Relaxed point defects in Hg2Cd2ZnTe5 (I-4m2)

Each is one defect in a periodic cell, named by the atoms that it adds and removes. Nearby atoms may have rearranged, and its site needn't be the most stable one. Unless it was free, the lattice is the bulk crystal's, which may come from another functional.

One interstitial Kr atom (Cd16Hg16KrTe40Zn8), relaxed in r2SCAN+rVV10 with the lattice free:
81
Lattice="-9.117 0 0 0 -9.1243 0 0 0 32.4202" pbc="T T T"
Te -4.559 -2.281 1.216
Te -4.559 -6.843 1.28
Te 0 -2.281 1.312
Te 0 -6.843 1.381
Cd -6.783 -6.843 3.004
Cd -2.334 -6.843 3.004
Cd -6.691 -2.281 3.007
Cd -2.426 -2.281 3.007
Te -6.741 -9.031 4.75
Te -2.376 -9.031 4.75
Te -6.741 -4.655 4.75
Te -2.376 -4.655 4.75
Kr 0 -2.281 4.758
Hg 0 -8.793 6.484
Hg 0 -4.894 6.484
Hg -4.559 -4.557 6.53
Hg -4.559 -0.005 6.53
Te 0 -2.281 8.108
Te -4.559 -6.843 8.196
Te -4.559 -2.281 8.187
Te 0 -6.843 8.431
Hg -6.923 -2.281 9.781
Hg -2.194 -2.281 9.781
Hg -6.697 -6.843 10
Hg -2.42 -6.843 10
Te -6.824 -4.511 11.548
Te -2.293 -4.511 11.548
Te -6.824 -0.051 11.548
Te -2.293 -0.051 11.548
Cd 0 -9.121 13.179
Cd 0 -4.566 13.179
Cd -4.559 -4.542 13.212
Cd -4.559 -0.02 13.212
Te -4.559 -6.843 14.844
Te 0 -6.843 14.839
Te 0 -2.281 14.845
Te -4.559 -2.281 14.887
Zn -6.839 -6.843 16.249
Zn -2.278 -6.843 16.249
Zn -6.851 -2.281 16.267
Zn -2.266 -2.281 16.267
Te -6.843 -9.119 17.662
Te -2.274 -9.119 17.662
Te -6.843 -4.567 17.662
Te -2.274 -4.567 17.662
Cd -4.559 -9.121 19.314
Cd 0 -9.116 19.328
Cd -4.559 -4.565 19.314
Cd 0 -4.57 19.328
Te -4.559 -6.843 20.966
Te 0 -6.843 20.982
Te -4.559 -2.281 20.956
Te 0 -2.281 20.963
Hg -6.831 -6.843 22.639
Hg -2.286 -6.843 22.639
Hg -6.836 -2.281 22.622
Hg -2.281 -2.281 22.622
Te -6.832 -4.557 24.285
Te -2.285 -4.557 24.285
Te -6.832 -0.005 24.285
Te -2.285 -0.005 24.285
Hg -4.559 -4.552 25.949
Hg 0 -4.556 25.93
Hg -4.559 -0.01 25.949
Hg 0 -0.006 25.93
Te -4.559 -6.843 27.599
Te 0 -6.843 27.584
Te -4.559 -2.281 27.625
Te 0 -2.281 27.602
Cd -6.844 -6.843 29.236
Cd -2.273 -6.843 29.236
Cd -6.849 -2.281 29.264
Cd -2.268 -2.281 29.264
Te -6.855 -9.113 30.908
Te -2.262 -9.113 30.908
Te -6.855 -4.574 30.908
Te -2.262 -4.574 30.908
Zn -4.559 -9.084 32.262
Zn -4.559 -4.602 32.262
Zn 0 -9.122 32.361
Zn 0 -4.564 32.361
